Relaxed structures from a DFT study of these cases:
- Mg on Zn's site near the interface of amorphous HfO2 on amorphous InGaZn4O7
- Mg on Zn's site with added H near the interface of amorphous HfO2 on amorphous InGaZn4O7

They can include metastable forms and reference structures, such as a clean host or a free molecule. Learned potentials proposed many of the starting structures, and made any amorphous part.

A periodic cell (Ga11HHf40In11MgO157Zn43, charge +1), relaxed in r2SCAN:
264
Lattice="11 0 0 0 11 0 0 0 26.5684" pbc="T T T"
O 4.392 8.609 0.139
O 10.948 7.113 0.56
O 2.948 6.472 0.662
In 1.464 2.517 0.844
O 6.779 8.972 0.907
O 9.714 9.495 0.876
Zn 7.333 7.109 1.111
Zn 0.151 10.786 1.051
O 6.171 5.551 1.316
Zn 5.896 1.796 1.425
Zn 2.848 8.367 1.425
O 1.29 4.477 1.484
O 1.857 9.966 1.484
O 5.163 10.981 1.53
In 7.991 10.519 1.579
O 10.848 1.575 2.02
Zn 4.418 6.01 1.958
Zn 3.318 0.06 2.157
Zn 10.167 7.929 2.177
O 7.787 1.446 2.32
O 2.616 1.861 2.478
Zn 5.538 9.153 2.486
O 5.388 3.25 2.573
O 8.892 4.134 2.673
Zn 6.917 4.37 2.694
Ga 9.291 2.369 2.762
O 8.421 7.261 2.785
O 4.243 7.812 2.854
Zn 1.465 5.185 3.225
O 3.445 5.438 3.619
O 7.042 9.961 3.572
Zn 0.977 1.853 3.71
In 3.724 3.224 3.728
O 0.107 6.513 3.662
O 10.252 9.179 3.91
O 3.99 10.587 4.017
In 9.043 5.712 4.119
Zn 5.791 0.271 4.341
Zn 8.199 8.671 4.408
O 9.953 1.894 4.504
O 1.714 3.533 4.451
O 7.085 4.898 4.621
Ga 3.641 7.088 4.552
O 2.192 8.359 4.576
Zn 10.128 10.955 4.681
Ga 0.402 7.965 4.768
O 5.025 2.083 5.023
O 1.261 0.302 5.082
Ga 2.733 10.043 5.171
Zn 6.356 3.385 5.469
O 8.265 7.212 5.672
O 5.039 7.39 5.708
Zn 1.031 4.688 5.922
O 10.035 4.97 5.873
Zn 9.548 3.074 6.087
Zn 6.53 6.16 6.094
O 8.89 10.455 6.089
O 2.332 6.096 6.31
O 6.009 10.875 6.355
Ga 1.177 1.351 6.63
O 0.079 7.965 6.575
Zn 5.409 9.023 6.646
O 7.757 2.453 6.737
Zn 4.669 1.318 6.751
Ga 7.677 0.539 6.929
O 0.431 2.982 6.927
O 5.367 4.534 6.889
O 3.293 9.501 6.888
In 9.46 6.586 7.321
Zn 10.15 9.589 7.311
O 2.853 1.147 7.384
Zn 3.717 5.326 7.428
Zn 1.973 7.66 7.551
O 0.163 0.253 7.725
O 7.636 5.547 8.007
O 6.4 8.368 8.278
In 6.605 3.666 8.418
O 5.233 2.046 8.487
Ga 2.648 10.473 8.457
O 7.689 0.297 8.74
Zn 0.612 3.901 8.695
O 10.707 5.614 8.737
O 9.37 8.425 8.718
O 2.585 4.135 8.853
O 3.546 6.888 8.859
O 1.524 9.047 8.899
Zn 3.315 2.352 9.173
Zn 4.695 8.428 9.233
Ga 0.243 0.952 9.44
Zn 5.748 0.585 9.618
In 6.744 6.48 9.638
O 4.203 10.281 9.576
O 2.046 0.797 9.817
O 10.657 2.618 9.806
In 7.678 9.382 9.795
O 5.37 4.905 10.082
In 10.877 8.972 10.216
Zn 8.29 1.363 10.433
O 7.382 3.128 10.414
In 3.311 5.414 10.393
O 10.083 10.919 10.374
Ga 10.287 5.935 10.471
O 6.011 8.047 10.824
O 8.443 6.125 10.893
H 3.823 7.745 10.948
O 4.057 2.151 11.025
O 6.898 0.027 11.093
O 0.46 7.191 11.098
Zn 5.594 3.345 11.388
In 3.33 0.026 11.52
O 8.92 8.894 11.478
Zn 8.444 4.269 11.636
O 10.473 4.577 11.724
Zn 10.756 2.637 11.768
O 3.633 7.277 11.776
O 1.578 9.903 11.957
O 2.423 4.71 12.147
Mg 1.842 8.018 12.185
O 9.091 1.598 12.316
Zn 9.451 10.63 12.255
Zn 2.743 2.692 12.41
Zn 8.367 7.399 12.552
O 4.747 9.817 12.613
Ga 5.25 8.053 12.654
O 1.018 1.877 12.963
Zn 6.426 10.835 12.958
Zn 0.527 5.471 13.135
O 5.15 4.001 13.202
O 3.726 0.984 13.438
O 6.597 7.006 13.367
O 8.206 4.105 13.552
Zn 1.06 10.86 13.685
O 6.568 1.633 13.824
Zn 3.482 4.964 13.811
O 1.436 7.11 13.791
Ga 8.306 2.28 13.903
O 9.596 6.644 13.882
O 10.212 9.943 13.884
Zn 6.512 5.083 13.952
O 7.172 9.568 14.27
O 2.919 3.157 14.438
Zn 10.755 8.108 14.405
O 10.922 4.261 14.65
O 4.537 8.098 14.601
Zn 4.067 10.288 14.576
Hf 4.812 2.219 14.706
O 2.226 9.677 14.867
Hf 1.085 2.65 15.003
O 9.373 1.532 15.206
Hf 9.274 5.242 15.363
Hf 2.603 7.687 15.445
Hf 8.756 10.297 15.382
O 3.073 5.721 15.517
Hf 6.526 7.826 15.539
O 1.009 0.786 15.555
O 7.259 5.875 15.599
O 4.758 0.654 16.01
O 5.056 3.746 16.07
O 8.482 8.318 16.108
O 8.183 3.73 16.219
O 0.673 7.916 16.182
O 7.535 0.455 16.517
O 10.265 9.962 16.627
O 1.788 3.27 16.818
Hf 1.33 10.247 16.871
O 5.392 6.578 17.009
O 5.863 9.098 16.978
O 9.818 6.007 17.13
Hf 8.723 2.047 17.247
Hf 3.347 4.584 17.2
O 2.933 8.764 17.186
Hf 6.588 4.696 17.383
Hf 10.124 8.003 17.506
Hf 5.849 0.06 17.667
O 1.939 0.681 18.073
O 10.229 3.49 18.076
Hf 4.484 7.902 18.209
O 10.162 1.004 18.29
O 7.234 2.861 18.338
O 2.98 6.225 18.346
Hf 0.891 2.28 18.529
O 4.887 4.264 18.529
O 7.678 5.786 18.728
O 0.355 9.368 18.656
O 8.748 8.654 18.916
O 7.509 0.299 18.984
O 4.758 9.86 18.975
O 5.081 1.477 19.203
O 2.319 3.798 19.198
Hf 9.554 5.091 19.196
O 0.263 6.819 19.304
Hf 9.359 10.591 19.58
O 5.638 7.401 19.847
Hf 4.184 3.216 20.116
Hf 1.826 5.662 20.108
Hf 7.205 1.98 20.326
Hf 7.66 7.689 20.317
O 8.642 3.625 20.393
Hf 1.075 8.771 20.401
O 0.628 1.986 20.529
O 2.741 7.554 20.641
O 2.393 10.307 20.569
Hf 4.354 10.958 20.559
O 10.941 4.657 20.745
O 8.981 1.112 20.848
O 8.969 6.388 20.941
O 5.895 3.403 21.119
O 10.874 10.337 21.062
O 3.334 1.655 21.197
O 3.553 4.97 21.207
O 8.347 9.507 21.284
O 6.162 0.505 21.426
Hf 10.008 2.731 21.584
Hf 4.686 7.368 21.686
Hf 1.58 0.709 21.859
O 4.701 9.434 21.897
O 10.948 7.969 22.069
O 6.704 7.981 22.175
O 1.395 5.921 22.326
Hf 10.204 5.887 22.485
O 5.742 5.873 22.645
O 7.85 2.522 22.674
Hf 6.58 10.035 22.731
O 1.716 3.223 22.948
Hf 9.884 9.86 22.861
O 10.83 1.137 22.957
Hf 6.538 4.059 22.984
O 1.623 9.709 23.012
O 10.292 3.932 23.217
Hf 2.934 4.65 23.157
O 8.271 5.478 23.45
O 3.565 7.282 23.374
Hf 1.533 7.694 23.473
O 4.616 3.469 23.632
O 8.277 10.876 23.564
O 2.362 0.977 23.795
O 8.834 8.257 23.788
Hf 7.104 7.068 24.106
O 5.72 0.579 24.231
Hf 0.528 2.457 24.498
O 10.951 6.709 24.488
O 6.046 8.88 24.514
Hf 7.754 1.501 24.657
O 10.772 9.672 24.751
Hf 4.058 1.874 24.858
Zn 9.133 4.135 24.916
O 2.449 5.672 24.863
O 7.177 3.569 24.98
Hf 1.836 10.42 25.017
O 9.538 2.085 25.12
O 5.593 6.102 25.258
O 2.137 8.4 25.296
Hf 3.909 7.153 25.476
O 2.392 2.913 25.579
Hf 9.844 8.092 25.651
O 3.659 0.019 25.778
O 10.98 4.096 25.754
O 8.183 6.993 25.919
O 0.815 0.879 26.057
Hf 5.555 10.178 26.066
O 7.275 0.393 26.322
Zn 5.902 4.394 26.273
O 5.102 2.599 26.38
Hf 1.085 5.64 26.411

A periodic cell (Ga11HHf40In11MgO157Zn43, charge +1), relaxed in r2SCAN:
264
Lattice="11 0 0 0 11 0 0 0 26.5684" pbc="T T T"
O 4.404 8.611 0.108
O 2.957 6.477 0.642
O 10.947 7.12 0.553
In 1.477 2.531 0.849
O 6.779 8.983 0.913
O 9.719 9.502 0.884
Zn 7.327 7.119 1.111
Zn 0.151 10.799 1.054
O 6.169 5.556 1.316
Zn 2.867 8.381 1.406
O 1.87 9.979 1.448
Zn 5.886 1.81 1.452
O 1.292 4.495 1.478
O 5.167 10.99 1.516
In 7.992 10.532 1.579
O 10.852 1.591 2.022
Zn 4.412 6.011 1.959
Zn 3.322 0.076 2.146
Zn 10.152 7.93 2.178
O 7.792 1.465 2.293
O 2.617 1.873 2.487
Zn 5.543 9.176 2.493
O 5.378 3.262 2.6
O 8.887 4.143 2.68
Zn 6.912 4.376 2.704
Ga 9.29 2.379 2.766
O 8.408 7.264 2.791
O 4.253 7.824 2.844
Zn 1.46 5.199 3.225
O 3.439 5.456 3.627
O 7.043 9.983 3.586
Zn 0.968 1.86 3.716
O 0.092 6.523 3.661
In 3.72 3.23 3.761
O 10.23 9.194 3.92
O 3.971 10.593 4.01
In 9.032 5.716 4.13
Zn 5.767 0.223 4.424
Zn 8.178 8.675 4.423
O 9.939 1.898 4.514
O 1.704 3.549 4.453
Ga 3.657 7.111 4.549
O 7.077 4.894 4.633
O 2.176 8.352 4.55
Zn 10.091 10.96 4.722
Ga 0.382 7.978 4.767
O 1.246 0.312 5.083
O 5.018 2.077 5.061
Ga 2.705 10.04 5.148
Zn 6.342 3.39 5.501
O 8.248 7.218 5.686
O 5.02 7.425 5.739
Zn 1.033 4.71 5.932
O 10.032 4.976 5.879
Zn 9.539 3.078 6.106
Zn 6.504 6.174 6.082
O 8.882 10.45 6.149
O 2.338 6.097 6.367
O 5.967 10.834 6.422
Ga 1.172 1.363 6.63
O 0.069 7.98 6.577
Zn 4.67 1.321 6.799
O 7.752 2.43 6.769
O 0.437 2.997 6.933
O 5.371 4.577 6.911
Zn 5.281 8.982 6.882
O 3.197 9.471 6.875
Ga 7.641 0.509 6.981
In 9.466 6.6 7.325
O 2.837 1.152 7.399
Zn 10.155 9.587 7.382
Zn 3.719 5.355 7.527
Zn 2.003 7.712 7.515
O 0.155 0.278 7.737
O 7.675 5.542 8.015
In 6.618 3.671 8.43
Ga 2.614 10.477 8.443
O 5.241 2.067 8.519
O 6.231 8.353 8.494
Zn 0.713 3.924 8.688
O 10.766 5.631 8.717
O 7.629 0.245 8.796
O 9.4 8.425 8.795
O 2.658 4.127 8.902
O 1.475 9.056 8.916
O 3.484 6.91 9.023
Zn 3.33 2.32 9.204
Ga 0.201 1.008 9.437
O 4.198 10.378 9.46
Zn 5.749 0.555 9.62
In 6.705 6.489 9.599
O 1.997 0.783 9.848
O 10.73 2.699 9.823
Zn 4.555 8.449 9.786
H 1.219 7.035 9.941
In 7.69 9.335 9.876
O 5.43 4.841 10.047
O 9.981 0.025 10.367
O 7.409 3.084 10.434
Ga 10.248 5.858 10.428
In 10.922 9.106 10.363
Zn 8.253 1.314 10.49
In 3.397 5.376 10.502
O 0.765 7.082 10.807
O 8.457 6.116 10.865
O 6.285 7.953 11.034
O 4.062 2.075 11.073
O 6.836 10.959 11.188
Zn 5.627 3.282 11.383
O 9.058 8.873 11.526
In 3.253 10.93 11.482
Zn 8.422 4.263 11.655
O 10.442 4.603 11.75
O 3.959 8.982 11.726
Zn 10.784 2.656 11.781
O 1.353 9.804 11.908
O 2.219 4.503 12.084
Mg 2.276 8.009 12.112
Zn 2.683 2.634 12.292
O 3.837 6.508 12.258
Zn 9.387 10.672 12.299
O 9.118 1.643 12.358
Zn 8.259 7.392 12.516
Ga 5.134 7.802 12.617
O 1.037 1.749 12.934
Zn 6.287 10.91 13.048
Zn 0.648 5.4 13.12
O 5.21 3.912 13.192
O 4.338 0.43 13.321
O 6.575 6.977 13.491
O 8.236 4.138 13.577
Zn 3.552 5.022 13.581
O 1.407 7.173 13.629
Zn 0.974 10.799 13.666
O 6.689 1.671 13.945
O 9.553 6.668 13.855
O 10.15 9.965 13.918
Ga 8.396 2.322 13.967
Zn 6.505 5.047 14.011
O 3.033 2.867 14.273
Zn 10.751 8.117 14.274
O 7.127 9.614 14.269
O 4.52 8.265 14.532
O 10.976 4.229 14.621
Hf 4.92 2.237 14.728
O 2.168 9.687 14.83
Zn 4.077 10.226 14.867
Hf 1.169 2.619 14.973
O 9.43 1.53 15.261
Hf 9.304 5.249 15.303
Hf 2.547 7.649 15.349
O 3.059 5.673 15.374
Hf 8.733 10.283 15.422
Hf 6.533 7.829 15.52
O 1.012 0.799 15.575
O 7.293 5.877 15.651
O 5.131 3.764 16.026
O 4.733 0.716 16.089
O 0.656 7.83 16.095
O 8.448 8.333 16.126
O 8.222 3.728 16.206
O 7.551 0.471 16.561
O 10.288 9.925 16.639
O 1.901 3.27 16.749
O 5.333 6.587 16.942
Hf 1.34 10.238 16.86
O 5.835 9.124 16.958
Hf 3.392 4.651 17.142
O 9.804 5.987 17.092
O 2.953 8.768 17.07
Hf 8.772 2.065 17.25
Hf 6.645 4.708 17.383
Hf 10.162 7.964 17.495
Hf 5.857 0.082 17.695
O 1.964 0.668 18.065
O 10.281 3.488 18.069
Hf 4.468 7.929 18.163
O 10.191 0.987 18.299
O 7.274 2.89 18.343
O 2.959 6.26 18.293
Hf 0.935 2.281 18.505
O 4.907 4.293 18.486
O 0.487 9.264 18.618
O 7.697 5.835 18.731
O 8.804 8.657 18.919
O 7.496 0.306 19.026
O 4.726 9.885 18.967
O 5.103 1.505 19.204
O 2.33 3.823 19.157
Hf 9.593 5.111 19.173
O 0.201 6.715 19.211
Hf 9.336 10.611 19.592
O 5.631 7.418 19.808
Hf 4.199 3.249 20.082
Hf 1.811 5.668 20.079
Hf 7.221 2.019 20.347
Hf 7.669 7.676 20.278
O 8.665 3.65 20.395
Hf 1.121 8.841 20.425
O 0.655 2.009 20.501
O 2.732 7.562 20.614
O 2.415 10.357 20.599
Hf 4.379 10.994 20.566
O 10.96 4.66 20.743
O 8.996 1.143 20.852
O 8.978 6.394 20.937
O 10.876 10.369 21.038
O 5.897 3.444 21.104
O 3.357 1.699 21.184
O 3.537 4.973 21.187
O 8.348 9.522 21.279
O 6.174 0.532 21.439
Hf 10.04 2.76 21.566
Hf 4.696 7.379 21.662
Hf 1.601 0.771 21.871
O 4.726 9.445 21.875
O 10.963 7.979 22.043
O 6.718 7.975 22.143
O 1.395 5.927 22.314
Hf 10.2 5.905 22.485
O 5.731 5.886 22.63
O 7.826 2.538 22.661
Hf 6.616 10.027 22.701
O 1.699 3.196 22.917
Hf 9.911 9.873 22.856
O 10.84 1.157 22.951
Hf 6.526 4.076 22.988
O 1.59 9.724 23.003
Hf 2.912 4.636 23.133
O 10.289 3.951 23.211
O 8.264 5.488 23.449
O 3.572 7.318 23.354
Hf 1.539 7.699 23.462
O 8.294 10.889 23.547
O 4.604 3.481 23.628
O 2.39 0.977 23.796
O 8.85 8.264 23.77
Hf 7.111 7.085 24.096
O 5.723 0.608 24.239
Hf 0.514 2.47 24.508
O 10.952 6.727 24.477
O 6.073 8.903 24.489
Hf 7.75 1.504 24.645
O 2.444 5.685 24.832
O 10.766 9.697 24.76
Hf 4.069 1.885 24.869
Zn 9.124 4.147 24.91
O 7.172 3.574 24.978
Hf 1.839 10.431 25.02
O 9.535 2.101 25.113
O 5.603 6.11 25.243
O 2.137 8.409 25.285
Hf 3.913 7.155 25.454
O 2.384 2.933 25.568
Hf 9.847 8.109 25.649
O 10.972 4.118 25.745
O 3.663 0.03 25.782
O 8.179 7.021 25.913
O 0.817 0.896 26.054
Hf 5.565 10.19 26.056
O 7.295 0.383 26.304
Zn 5.908 4.404 26.275
O 5.095 2.615 26.4
Hf 1.09 5.653 26.401

A periodic cell (Ga11HHf40In11MgO157Zn43, charge +1), relaxed in r2SCAN:
264
Lattice="11 0 0 0 11 0 0 0 26.5684" pbc="T T T"
O 4.419 8.616 0.115
O 10.966 7.112 0.55
O 2.973 6.481 0.643
In 1.486 2.517 0.849
O 6.809 8.981 0.893
O 9.745 9.491 0.88
Zn 0.187 10.78 1.045
Zn 7.342 7.11 1.086
O 6.189 5.548 1.301
Zn 5.899 1.806 1.438
Zn 2.874 8.374 1.389
O 1.318 4.485 1.486
O 1.87 9.954 1.548
O 5.175 10.984 1.518
In 8.019 10.533 1.552
Zn 4.425 5.983 1.93
O 10.864 1.579 2.01
Zn 3.341 0.058 2.173
Zn 10.179 7.915 2.172
O 7.799 1.456 2.279
O 2.627 1.854 2.491
Zn 5.571 9.175 2.457
O 5.384 3.263 2.583
Ga 9.3 2.365 2.748
O 8.893 4.129 2.679
Zn 6.921 4.375 2.693
O 8.43 7.237 2.772
O 4.299 7.812 2.818
Zn 1.485 5.184 3.238
O 3.465 5.444 3.618
O 7.074 9.968 3.578
Zn 0.974 1.831 3.712
O 0.103 6.493 3.682
In 3.734 3.207 3.753
O 10.238 9.16 3.945
O 3.987 10.549 4.036
In 9.044 5.691 4.132
Zn 5.788 0.188 4.428
Zn 8.174 8.605 4.351
O 9.937 1.871 4.49
O 1.716 3.514 4.458
Ga 3.731 7.113 4.492
O 7.073 4.907 4.625
O 2.204 8.293 4.593
Zn 10.085 10.933 4.713
Ga 0.392 7.945 4.789
O 5.046 2.04 5.03
O 1.246 0.28 5.081
Ga 2.701 10.008 5.154
Zn 6.367 3.365 5.454
O 8.295 7.214 5.676
O 5.028 7.419 5.753
Zn 0.964 4.624 5.926
O 10.003 4.926 5.888
Zn 9.508 3.025 6.09
Zn 6.516 6.162 6.11
O 8.986 10.553 6.254
O 2.311 5.951 6.365
O 5.99 10.818 6.43
Ga 1.189 1.309 6.638
O 0.137 7.952 6.617
Zn 4.707 1.333 6.793
O 7.726 2.433 6.764
O 5.346 4.496 6.848
O 0.372 2.894 6.943
Zn 5.29 8.977 6.904
O 3.138 9.446 6.908
Ga 7.641 0.523 7.017
O 2.875 1.189 7.379
Zn 3.628 5.03 7.385
In 9.461 6.578 7.351
Zn 2.088 7.621 7.374
Zn 10.167 9.548 7.421
O 0.443 0.063 7.824
O 7.587 5.582 7.957
In 6.589 3.693 8.422
Ga 2.603 10.533 8.432
O 5.228 2.084 8.52
O 6.252 8.372 8.5
Zn 0.616 3.871 8.7
O 10.675 5.553 8.729
O 7.621 0.29 8.83
O 9.399 8.4 8.815
O 2.592 4.122 8.877
O 3.326 7.131 9.104
O 1.556 9.005 9.088
Zn 3.327 2.342 9.23
H 2.171 8.282 9.408
Ga 0.222 0.91 9.492
O 4.185 10.401 9.455
In 6.7 6.502 9.621
Zn 5.706 0.609 9.678
O 10.667 2.59 9.797
Zn 4.6 8.511 9.842
O 2.027 0.803 9.878
In 7.672 9.37 9.885
O 5.324 4.905 9.976
O 7.359 3.149 10.424
In 3.259 5.495 10.439
O 9.986 10.913 10.353
Zn 8.217 1.369 10.49
Ga 10.31 5.932 10.467
In 10.846 8.962 10.504
O 8.45 6.145 10.855
O 6.218 7.97 11.035
O 4.068 2.099 11.079
O 0.603 7.099 11.076
O 6.801 10.993 11.197
Zn 5.568 3.394 11.359
In 3.217 10.944 11.526
Zn 8.416 4.304 11.639
O 8.927 8.902 11.573
O 10.407 4.561 11.716
Zn 10.778 2.655 11.765
O 3.906 9.003 11.769
O 2.181 4.535 12.038
O 1.331 9.836 11.952
Mg 2.197 7.99 12.129
O 3.797 6.523 12.246
O 9.094 1.647 12.321
Zn 2.669 2.68 12.27
Zn 9.355 10.69 12.293
Zn 8.234 7.373 12.536
Ga 5.085 7.811 12.634
O 1.035 1.77 12.925
Zn 0.591 5.483 13.045
Zn 6.258 10.926 13.051
O 5.192 3.948 13.189
O 4.316 0.459 13.343
O 6.538 6.987 13.497
O 8.226 4.16 13.573
Zn 3.514 5.051 13.559
O 1.423 7.191 13.725
Zn 0.961 10.815 13.691
O 6.676 1.692 13.934
Ga 8.379 2.345 13.936
O 9.555 6.682 13.861
O 10.13 9.976 13.908
Zn 6.493 5.055 14.03
O 3.023 2.911 14.256
Zn 10.752 8.137 14.286
O 7.083 9.63 14.273
O 10.976 4.264 14.605
O 4.495 8.278 14.558
Hf 4.907 2.257 14.712
O 2.169 9.721 14.883
Zn 4.072 10.25 14.893
Hf 1.16 2.655 14.953
O 9.405 1.546 15.23
Hf 9.313 5.263 15.311
O 3.074 5.69 15.381
Hf 2.551 7.667 15.395
Hf 8.7 10.314 15.392
Hf 6.511 7.84 15.52
O 0.986 0.835 15.572
O 7.298 5.896 15.656
O 5.141 3.782 16.017
O 4.731 0.751 16.095
O 0.646 7.913 16.136
O 8.432 8.355 16.11
O 8.231 3.752 16.215
O 7.533 0.503 16.541
O 10.237 9.978 16.625
O 1.902 3.288 16.739
O 5.335 6.606 16.949
O 5.814 9.145 16.946
Hf 1.302 10.265 16.857
Hf 3.404 4.653 17.125
O 9.823 6.021 17.104
O 2.921 8.792 17.138
Hf 8.768 2.074 17.237
Hf 6.65 4.72 17.383
Hf 10.108 8.017 17.469
Hf 5.861 0.101 17.691
O 1.964 0.686 18.055
O 10.291 3.518 18.061
Hf 4.465 7.947 18.174
O 10.197 1.024 18.289
O 7.277 2.899 18.34
O 2.962 6.257 18.278
Hf 0.944 2.302 18.491
O 4.915 4.295 18.484
O 0.364 9.358 18.639
O 7.705 5.84 18.736
O 8.755 8.674 18.904
O 7.525 0.321 19.002
O 4.763 9.887 18.978
O 5.111 1.505 19.203
O 2.344 3.822 19.158
Hf 9.602 5.124 19.173
O 0.255 6.801 19.27
Hf 9.375 10.611 19.565
O 5.639 7.417 19.809
Hf 4.209 3.246 20.075
Hf 1.842 5.679 20.067
Hf 7.238 2.01 20.334
Hf 7.671 7.679 20.278
O 8.679 3.653 20.385
Hf 1.097 8.799 20.385
O 0.668 2.009 20.495
O 2.761 7.572 20.586
O 2.414 10.329 20.559
Hf 4.377 10.986 20.563
O 10.977 4.67 20.73
O 9.016 1.136 20.841
O 8.998 6.404 20.929
O 10.896 10.36 21.044
O 5.91 3.436 21.097
O 3.353 1.69 21.175
O 3.567 4.994 21.172
O 8.367 9.521 21.275
O 6.185 0.525 21.424
Hf 10.054 2.754 21.553
Hf 4.702 7.384 21.654
Hf 1.603 0.737 21.837
O 4.723 9.448 21.884
O 10.968 7.99 22.05
O 6.722 7.983 22.141
O 1.414 5.949 22.303
Hf 10.226 5.9 22.466
O 5.744 5.888 22.628
O 7.845 2.532 22.651
Hf 6.614 10.035 22.701
Hf 9.9 9.872 22.837
O 10.86 1.161 22.938
O 1.736 3.252 22.945
Hf 6.549 4.076 22.97
O 1.649 9.725 22.99
Hf 2.958 4.68 23.128
O 10.309 3.948 23.199
O 3.574 7.293 23.346
O 8.28 5.488 23.431
Hf 1.544 7.712 23.46
O 8.297 10.889 23.547
O 4.629 3.488 23.626
O 2.388 1 23.775
O 8.849 8.268 23.772
Hf 7.122 7.08 24.083
O 5.731 0.599 24.226
Hf 0.547 2.474 24.488
O 10.967 6.721 24.473
O 6.065 8.893 24.489
Hf 7.768 1.512 24.635
O 10.794 9.674 24.729
O 2.467 5.683 24.848
Hf 4.076 1.891 24.852
Zn 9.148 4.146 24.896
O 7.194 3.579 24.964
Hf 1.855 10.437 24.984
O 9.556 2.097 25.097
O 5.613 6.112 25.241
O 2.161 8.42 25.282
Hf 3.929 7.164 25.448
O 2.403 2.919 25.586
Hf 9.864 8.098 25.634
O 10.992 4.109 25.744
O 3.671 0.029 25.766
O 8.201 7.001 25.9
O 0.835 0.877 26.049
Hf 5.573 10.193 26.04
O 7.3 0.387 26.294
Zn 5.924 4.399 26.254
O 5.12 2.606 26.382
Hf 1.108 5.639 26.404
